Relaxed crystal structures

CoIn11Mo12O48 (Cm), relaxed in r2SCAN+U:
{"group": "Cm", "cell": {"a": 13.584, "b": 13.225, "c": 9.617, "beta": 90.01}, "sites": [["Co", "2a", 0, 0, 0], ["In", "2a", 0.0067, 0, 0.3305], ["In", "2a", 0.0075, 0, 0.6714], ["In", "2a", 0.5089, 0, 0.6692], ["In", "2a", 0.5109, 0, 0.3324], ["In", "2a", 0.5134, 0, 0.0004], ["In", "4b", 0.2577, 0.2498, 0.3331], ["In", "4b", 0.2579, 0.2496, 0.6665], ["In", "4b", 0.2578, 0.2515, 0.9992], ["Mo", "2a", 0.2528, 0, 0.862], ["Mo", "2a", 0.2576, 0, 0.1942], ["Mo", "2a", 0.2587, 0, 0.525], ["Mo", "2a", 0.7578, 0, 0.5029], ["Mo", "2a", 0.7613, 0, 0.168], ["Mo", "2a", 0.7612, 0, 0.8365], ["Mo", "4b", 0.0077, 0.2468, 0.1639], ["Mo", "4b", 0.0078, 0.2471, 0.8323], ["Mo", "4b", 0.0077, 0.2496, 0.4985], ["O", "2a", 0.1579, 0, 0.9905], ["O", "2a", 0.1655, 0, 0.3421], ["O", "2a", 0.1673, 0, 0.6814], ["O", "2a", 0.3482, 0, 0.679], ["O", "2a", 0.3495, 0, 0.3426], ["O", "2a", 0.3503, 0, 0.9928], ["O", "2a", 0.6683, 0, 0.3343], ["O", "2a", 0.6677, 0, 0.6671], ["O", "2a", 0.6697, 0, 0.0012], ["O", "2a", 0.8506, 0, 0.334], ["O", "2a", 0.8506, 0, 0.6677], ["O", "2a", 0.8515, 0, 0.0012], ["O", "4b", 0.0061, 0.1071, 0.8393], ["O", "4b", 0.0062, 0.3927, 0.1668], ["O", "4b", 0.008, 0.1066, 0.1618], ["O", "4b", 0.0077, 0.3928, 0.5007], ["O", "4b", 0.0093, 0.1065, 0.5012], ["O", "4b", 0.0088, 0.3921, 0.8344], ["O", "4b", 0.0999, 0.2492, 0.3324], ["O", "4b", 0.0998, 0.2489, 0.6659], ["O", "4b", 0.1001, 0.2512, 0.9997], ["O", "4b", 0.2564, 0.1387, 0.1617], ["O", "4b", 0.2564, 0.1411, 0.8334], ["O", "4b", 0.2573, 0.1407, 0.4991], ["O", "4b", 0.259, 0.3568, 0.167], ["O", "4b", 0.2588, 0.3571, 0.4997], ["O", "4b", 0.2589, 0.3573, 0.8321], ["O", "4b", 0.4154, 0.2485, 0.9995], ["O", "4b", 0.4156, 0.2502, 0.333], ["O", "4b", 0.4159, 0.2499, 0.6653]]}

In11VMo12O48 (Cmmm), relaxed in r2SCAN+U:
{"group": "Cmmm", "cell": {"a": 13.245, "b": 13.511, "c": 9.607}, "sites": [["In", "2a", 0, 0, 0], ["In", "4e", 0.25, 0.25, 0], ["In", "4k", 0, 0, 0.3324], ["In", "4l", 0, 0.5, 0.329], ["In", "8m", 0.25, 0.25, 0.3331], ["V", "2b", 0.5, 0, 0], ["Mo", "4h", 0.2515, 0, 0.5], ["Mo", "4j", 0, 0.2499, 0.5], ["Mo", "8n", 0, 0.253, 0.166], ["Mo", "8o", 0.2521, 0, 0.1659], ["O", "4h", 0.1086, 0, 0.5], ["O", "4h", 0.3934, 0, 0.5], ["O", "4i", 0, 0.1611, 0], ["O", "4i", 0, 0.3495, 0], ["O", "8n", 0, 0.1591, 0.3321], ["O", "8n", 0, 0.343, 0.334], ["O", "8o", 0.1086, 0, 0.166], ["O", "8o", 0.3956, 0, 0.154], ["O", "8p", 0.2488, 0.0923, 0], ["O", "8q", 0.1424, 0.2493, 0.5], ["O", "16r", 0.1421, 0.2518, 0.1665], ["O", "16r", 0.2475, 0.4083, 0.3325]]}

In11Mo12SbO48 (C2/m), relaxed in r2SCAN+U:
{"group": "C2/m", "cell": {"a": 13.299, "b": 13.525, "c": 9.641, "beta": 90.06}, "sites": [["In", "2a", 0, 0, 0], ["In", "4e", 0.25, 0.25, 0], ["In", "4i", 0.0046, 0, 0.3348], ["In", "4i", 0.499, 0, 0.6679], ["In", "8j", 0.2496, 0.2501, 0.3333], ["Mo", "4h", 0, 0.251, 0.5], ["Mo", "4i", 0.2458, 0, 0.8314], ["Mo", "4i", 0.2489, 0, 0.1617], ["Mo", "4i", 0.2517, 0, 0.4957], ["Mo", "8j", 0, 0.2506, 0.1691], ["Sb", "2b", 0, 0.5, 0], ["O", "4g", 0, 0.1617, 0], ["O", "4g", 0, 0.35, 0], ["O", "4i", 0.1033, 0, 0.165], ["O", "4i", 0.1079, 0, 0.83], ["O", "4i", 0.1087, 0, 0.5061], ["O", "4i", 0.3937, 0, 0.5003], ["O", "4i", 0.3993, 0, 0.8459], ["O", "4i", 0.4023, 0, 0.1549], ["O", "8j", 0.0003, 0.159, 0.6693], ["O", "8j", 0.0006, 0.342, 0.3356], ["O", "8j", 0.1414, 0.2506, 0.1661], ["O", "8j", 0.1417, 0.2472, 0.5005], ["O", "8j", 0.1417, 0.2533, 0.8334], ["O", "8j", 0.2446, 0.408, 0.3317], ["O", "8j", 0.2485, 0.4077, 0.6647], ["O", "8j", 0.2495, 0.093, 0.9929]]}

In11VMo12O48 (Cmmm), relaxed in HSE06:
{"group": "Cmmm", "cell": {"a": 13.213, "b": 13.506, "c": 9.531}, "sites": [["In", "2a", 0, 0, 0], ["In", "4e", 0.25, 0.25, 0], ["In", "4k", 0, 0, 0.3323], ["In", "4l", 0, 0.5, 0.3289], ["In", "8m", 0.25, 0.25, 0.3331], ["V", "2b", 0.5, 0, 0], ["Mo", "4h", 0.2514, 0, 0.5], ["Mo", "4j", 0, 0.2499, 0.5], ["Mo", "8n", 0, 0.2532, 0.1659], ["Mo", "8o", 0.2521, 0, 0.1659], ["O", "4h", 0.1092, 0, 0.5], ["O", "4h", 0.3925, 0, 0.5], ["O", "4i", 0, 0.1619, 0], ["O", "4i", 0, 0.3489, 0], ["O", "8n", 0, 0.1597, 0.3322], ["O", "8n", 0, 0.3427, 0.334], ["O", "8o", 0.1092, 0, 0.1659], ["O", "8o", 0.3945, 0, 0.1546], ["O", "8p", 0.2487, 0.0918, 0], ["O", "8q", 0.1417, 0.2495, 0.5], ["O", "16r", 0.1414, 0.2518, 0.1666], ["O", "16r", 0.2477, 0.4088, 0.3324]]}

In11TiMo12O48 (P1), relaxed in r2SCAN+U:
{"group": "P1", "cell": {"a": 9.611, "b": 9.477, "c": 9.467, "alpha": 91.02, "beta": 89.95, "gamma": 90.11}, "sites": [["Ti", "1a", 0.0014, -0.0089, -0.0068], ["In", "1a", -0.0009, 0.0017, 0.4995], ["In", "1a", -0.0002, 0.5021, -0.0007], ["In", "1a", 0.0008, 0.4973, 0.4969], ["In", "1a", 0.3298, 0.0005, 0.0001], ["In", "1a", 0.3328, -0.0004, 0.5019], ["In", "1a", 0.3334, 0.4998, 0.0006], ["In", "1a", 0.3331, 0.5006, 0.5014], ["In", "1a", 0.6709, -0.0012, -0.0016], ["In", "1a", 0.6667, 0.0008, 0.5009], ["In", "1a", 0.667, 0.5012, 0.0003], ["In", "1a", 0.6658, 0.497, 0.4971], ["Mo", "1a", 0.1681, 0.2478, 0.2474], ["Mo", "1a", 0.1665, 0.2484, 0.7529], ["Mo", "1a", 0.1663, 0.7526, 0.2487], ["Mo", "1a", 0.1641, 0.7482, 0.7468], ["Mo", "1a", 0.5021, 0.2474, 0.248], ["Mo", "1a", 0.5004, 0.25, 0.751], ["Mo", "1a", 0.4995, 0.7512, 0.25], ["Mo", "1a", 0.4978, 0.7489, 0.7543], ["Mo", "1a", 0.8365, 0.2478, 0.2462], ["Mo", "1a", 0.834, 0.2482, 0.753], ["Mo", "1a", 0.8327, 0.753, 0.2481], ["Mo", "1a", 0.8334, 0.7485, 0.7436], ["O", "1a", 0.1677, 0.3895, 0.3888], ["O", "1a", 0.1507, 0.1047, 0.1041], ["O", "1a", 0.0005, 0.3448, 0.1586], ["O", "1a", 0.0002, 0.1601, 0.3435], ["O", "1a", 0.166, 0.3914, 0.8936], ["O", "1a", 0.1657, 0.1059, 0.611], ["O", "1a", 0.0005, 0.3388, 0.6606], ["O", "1a", -0.0013, 0.1516, 0.8505], ["O", "1a", 0.1658, 0.8941, 0.3909], ["O", "1a", 0.1666, 0.6116, 0.1055], ["O", "1a", -0.0002, 0.8512, 0.1512], ["O", "1a", -0.0011, 0.6612, 0.3385], ["O", "1a", 0.1493, 0.9041, 0.9034], ["O", "1a", 0.1651, 0.601, 0.6022], ["O", "1a", -0.0091, 0.842, 0.6536], ["O", "1a", -0.0017, 0.6596, 0.8417], ["O", "1a", 0.4976, 0.3908, 0.3903], ["O", "1a", 0.5008, 0.1065, 0.1064], ["O", "1a", 0.3332, 0.3373, 0.154], ["O", "1a", 0.3328, 0.1538, 0.338], ["O", "1a", 0.5008, 0.3923, 0.8926], ["O", "1a", 0.4998, 0.1085, 0.6078], ["O", "1a", 0.3328, 0.3398, 0.6593], ["O", "1a", 0.3336, 0.1582, 0.8443], ["O", "1a", 0.5, 0.8905, 0.3951], ["O", "1a", 0.5, 0.606, 0.1113], ["O", "1a", 0.3348, 0.8441, 0.1579], ["O", "1a", 0.3307, 0.6595, 0.3407], ["O", "1a", 0.5005, 0.896, 0.8919], ["O", "1a", 0.5034, 0.6119, 0.6056], ["O", "1a", 0.3309, 0.8452, 0.6636], ["O", "1a", 0.3392, 0.6573, 0.8441], ["O", "1a", 0.8335, 0.3914, 0.3908], ["O", "1a", 0.8463, 0.1049, 0.1044], ["O", "1a", 0.6686, 0.3396, 0.1559], ["O", "1a", 0.6681, 0.1563, 0.3393], ["O", "1a", 0.8333, 0.3923, 0.893], ["O", "1a", 0.8331, 0.1091, 0.6088], ["O", "1a", 0.6672, 0.3414, 0.6592], ["O", "1a", 0.6668, 0.1577, 0.8435], ["O", "1a", 0.8327, 0.8956, 0.3889], ["O", "1a", 0.8336, 0.6112, 0.1062], ["O", "1a", 0.6646, 0.8435, 0.1573], ["O", "1a", 0.6688, 0.6596, 0.3413], ["O", "1a", 0.8493, 0.8982, 0.9011], ["O", "1a", 0.8319, 0.6041, 0.6096], ["O", "1a", 0.6714, 0.847, 0.6629], ["O", "1a", 0.6668, 0.6631, 0.8465]]}

FeIn11Mo12O48 (Cmmm), relaxed in r2SCAN+U:
{"group": "Cmmm", "cell": {"a": 13.25, "b": 13.526, "c": 9.601}, "sites": [["Fe", "2a", 0, 0, 0], ["In", "2b", 0.5, 0, 0], ["In", "4e", 0.25, 0.25, 0], ["In", "4k", 0, 0, 0.3292], ["In", "4l", 0, 0.5, 0.3327], ["In", "8m", 0.25, 0.25, 0.3331], ["Mo", "4h", 0.2484, 0, 0.5], ["Mo", "4j", 0, 0.2503, 0.5], ["Mo", "8n", 0, 0.2473, 0.1655], ["Mo", "8o", 0.248, 0, 0.1658], ["O", "4h", 0.1065, 0, 0.5], ["O", "4h", 0.3912, 0, 0.5], ["O", "4i", 0, 0.153, 0], ["O", "4i", 0, 0.34, 0], ["O", "8n", 0, 0.1572, 0.3336], ["O", "8n", 0, 0.3412, 0.3325], ["O", "8o", 0.1046, 0, 0.1554], ["O", "8o", 0.3912, 0, 0.1664], ["O", "8p", 0.2491, 0.4078, 0], ["O", "8q", 0.1424, 0.2505, 0.5], ["O", "16r", 0.1422, 0.249, 0.1666], ["O", "16r", 0.2474, 0.0917, 0.3323]]}

In11CrMo12O48 (Cmmm), relaxed in r2SCAN+U:
{"group": "Cmmm", "cell": {"a": 13.234, "b": 13.51, "c": 9.601}, "sites": [["In", "2a", 0, 0, 0], ["In", "4e", 0.25, 0.25, 0], ["In", "4k", 0, 0, 0.3323], ["In", "4l", 0, 0.5, 0.3284], ["In", "8m", 0.25, 0.25, 0.3331], ["Cr", "2b", 0.5, 0, 0], ["Mo", "4h", 0.2519, 0, 0.5], ["Mo", "4j", 0, 0.2495, 0.5], ["Mo", "8n", 0, 0.2536, 0.1654], ["Mo", "8o", 0.2526, 0, 0.1657], ["O", "4h", 0.109, 0, 0.5], ["O", "4h", 0.3938, 0, 0.5], ["O", "4i", 0, 0.161, 0], ["O", "4i", 0, 0.3489, 0], ["O", "8n", 0, 0.159, 0.3323], ["O", "8n", 0, 0.3431, 0.3337], ["O", "8o", 0.1091, 0, 0.166], ["O", "8o", 0.3965, 0, 0.152], ["O", "8p", 0.249, 0.0923, 0], ["O", "8q", 0.1425, 0.2493, 0.5], ["O", "16r", 0.1423, 0.2511, 0.1668], ["O", "16r", 0.2466, 0.4084, 0.3321]]}

In11RhMo12O48 (Cmmm), relaxed in r2SCAN+U:
{"group": "Cmmm", "cell": {"a": 13.245, "b": 13.512, "c": 9.61}, "sites": [["In", "2a", 0, 0, 0], ["In", "4e", 0.25, 0.25, 0], ["In", "4k", 0, 0, 0.3324], ["In", "4l", 0, 0.5, 0.3295], ["In", "8m", 0.25, 0.25, 0.3331], ["Rh", "2b", 0.5, 0, 0], ["Mo", "4h", 0.2516, 0, 0.5], ["Mo", "4j", 0, 0.2495, 0.5], ["Mo", "8n", 0, 0.2533, 0.1659], ["Mo", "8o", 0.2519, 0, 0.1659], ["O", "4h", 0.1088, 0, 0.5], ["O", "4h", 0.3935, 0, 0.5], ["O", "4i", 0, 0.161, 0], ["O", "4i", 0, 0.3475, 0], ["O", "8n", 0, 0.1588, 0.3323], ["O", "8n", 0, 0.3429, 0.3338], ["O", "8o", 0.1088, 0, 0.1657], ["O", "8o", 0.3958, 0, 0.1544], ["O", "8p", 0.2494, 0.0922, 0], ["O", "8q", 0.1424, 0.2494, 0.5], ["O", "16r", 0.1423, 0.2509, 0.1669], ["O", "16r", 0.247, 0.4084, 0.3325]]}
